Relaxed structures from a DFT study of CF adsorbed on bare C54-TiSi2(001)

They can include metastable forms and reference structures, such as a clean host or a free molecule. Learned potentials proposed many of the starting structures, and made any amorphous part.

A slab (64 Si and 32 Ti atoms), relaxed in vdW-DF2 with the first 48 atoms held:
96
Lattice="12.8861 0 0 -1.8106 12.8293 0 0 0 23.621" pbc="T T F"
Si 5.096 0.261 5.135
Ti 2.303 0.802 5.135
Si 12.396 1.342 5.135
Si 9.702 1.865 5.135
Ti 6.909 2.405 5.135
Si 4.116 2.946 5.135
Si 1.421 3.468 5.135
Ti 11.515 4.009 5.135
Si 8.722 4.55 5.135
Si 6.028 5.072 5.135
Ti 3.235 5.613 5.135
Si 0.442 6.154 5.135
Si 10.634 6.676 5.135
Ti 7.841 7.217 5.135
Si 5.048 7.757 5.135
Si 2.354 8.28 5.135
Ti -0.44 8.82 5.135
Si 9.654 9.361 5.135
Si 6.959 9.883 5.135
Ti 4.166 10.424 5.135
Si 1.373 10.964 5.135
Si -1.321 11.486 5.135
Ti 8.773 12.027 5.135
Si 5.979 12.568 5.135
Ti 0 0 7.319
Si 10.093 0.541 7.319
Si 7.399 1.063 7.319
Ti 4.606 1.604 7.319
Si 1.813 2.144 7.319
Si 12.005 2.666 7.319
Ti 9.212 3.207 7.319
Si 6.419 3.749 7.319
Si 3.725 4.27 7.319
Ti 0.931 4.811 7.319
Si 11.025 5.352 7.319
Si 8.331 5.873 7.319
Ti 5.538 6.415 7.319
Si 2.745 6.956 7.319
Si 0.05 7.478 7.319
Ti 10.144 8.019 7.319
Si 7.35 8.559 7.319
Si 4.656 9.081 7.319
Ti 1.864 9.622 7.319
Si -0.929 10.163 7.319
Si 9.262 10.685 7.319
Ti 6.469 11.226 7.319
Si 3.677 11.766 7.319
Si 0.982 12.288 7.319
Si 1.916 5.825 9.391
Si 0.95 0.999 9.492
Si 8.323 2.104 9.45
Si 5.426 2.751 9.486
Ti 2.749 3.21 9.543
Si -0.079 3.755 9.511
Si 10.19 4.224 9.524
Ti 7.412 4.8 9.535
Si 4.641 5.438 9.545
Si 9.385 6.9 9.474
Si 6.402 7.513 9.467
Si 1.074 8.447 9.457
Si 11.01 9.065 9.5
Si 5.435 10.234 9.53
Si 10.133 11.795 9.496
Si 7.438 12.199 9.48
Ti 6.424 0.048 9.605
Si 3.668 0.615 9.563
Ti 11.006 1.602 9.563
Ti -0.839 6.427 9.595
Ti 3.705 8.06 9.555
Ti 8.333 9.585 9.57
Si 2.825 10.651 9.572
Ti 0.061 11.187 9.561
Si 7.801 6.938 11.381
Si -0.298 8.827 11.425
Si 6.974 2.76 11.459
Ti 8.764 0.722 11.587
Ti 0.324 2.305 11.562
Ti 4.707 4.092 11.636
Ti 10.009 5.684 11.647
Ti 1.759 6.92 11.586
Ti 6.05 8.879 11.633
Ti 10.575 10.431 11.598
Si -0.498 12.665 11.649
Si 11.629 0.106 11.672
Si -0.116 4.831 11.721
Si 4.54 6.734 11.735
Si 2.265 9.487 11.74
Si 7.727 11.061 11.693
Ti 2.381 12.127 11.679
Si 3.055 1.749 11.822
Si 9.6 3.166 11.762
Si 5.181 11.307 11.796
Si 2.226 3.927 12.254
Si 6.283 0.592 12.509
Si 8.576 8.99 12.507
Si -0.751 6.834 12.732
